Relaxed point defects in CoCN2 (P63/mmc)

Each is one defect in a periodic cell, named by the atoms that it adds and removes. Nearby atoms may have rearranged, and its site needn't be the most stable one. Unless it was free, the lattice is the bulk crystal's, which may come from another functional.

One interstitial Ne atom (C18Co18N36Ne), relaxed in r2SCAN with the lattice free:
73
Lattice="-4.807 -8.3259 0.0001 -4.8069 8.3259 0 0 -22.2024 -9.3188" pbc="T T T"
Co -8.055 -19.459 -9.296
Co -1.555 -19.459 -9.296
Co -4.805 -13.83 -9.296
N -4.805 -23.133 -8.261
N -4.805 -17.583 -8.322
N -6.4 -20.371 -8.237
N -3.211 -20.371 -8.237
N -8.017 -17.57 -8.237
N -1.594 -17.57 -8.237
N -6.422 -14.808 -8.237
N -3.188 -14.808 -8.237
N -4.805 -12.032 -8.129
C -4.805 -17.583 -7.086
C -4.805 -23.133 -7.039
C -6.403 -20.362 -7.01
C -3.208 -20.362 -7.01
C -8.011 -17.577 -7.01
C -1.6 -17.577 -7.01
C -6.413 -14.81 -7.01
C -3.198 -14.81 -7.01
C -4.805 -12.032 -6.904
N -4.805 -17.583 -5.861
N -6.405 -14.811 -5.783
N -3.206 -14.811 -5.784
N -8.011 -12.028 -5.784
N -1.599 -12.028 -5.784
N -6.412 -9.258 -5.784
N -3.199 -9.258 -5.784
N -4.805 -6.482 -5.806
N -4.805 -12.032 -5.673
Co -4.805 -19.432 -4.687
Co -6.407 -16.658 -4.687
Co -3.204 -16.658 -4.687
Co -4.805 -13.917 -4.666
Co -6.438 -11.09 -4.667
Co -3.173 -11.09 -4.667
Co -4.805 -8.283 -4.695
Co -6.366 -5.581 -4.695
Co -3.245 -5.581 -4.695
N -4.805 -15.741 -3.585
N -6.591 -13.063 -3.568
N -3.019 -13.063 -3.568
N -8.017 -10.178 -3.585
N -1.594 -10.178 -3.585
N -4.805 -9.97 -3.568
N -6.413 -7.41 -3.553
N -3.197 -7.41 -3.553
N -4.805 -4.625 -3.553
C -6.409 -1.857 -2.358
C -3.202 -1.857 -2.358
C -4.805 0.92 -2.358
Ne -4.805 -12.032 -2.342
C -4.805 -9.895 -2.339
C -6.404 -7.405 -2.328
C -3.206 -7.405 -2.328
C -7.761 -4.775 -2.339
C -1.849 -4.775 -2.339
C -4.805 -4.635 -2.328
N -4.805 -9.978 -1.116
N -6.402 -7.404 -1.099
N -3.208 -7.404 -1.099
N -7.833 -4.733 -1.116
N -1.777 -4.733 -1.116
N -4.805 -4.638 -1.099
N -6.413 -1.859 -1.131
N -3.198 -1.859 -1.131
N -4.805 0.925 -1.131
Co -7.982 -2.765 -0.029
Co -4.805 -2.793 -0.028
Co -1.628 -2.765 -0.029
Co -6.418 0 -0.028
Co -3.193 0 -0.028
Co -4.805 2.737 -0.029
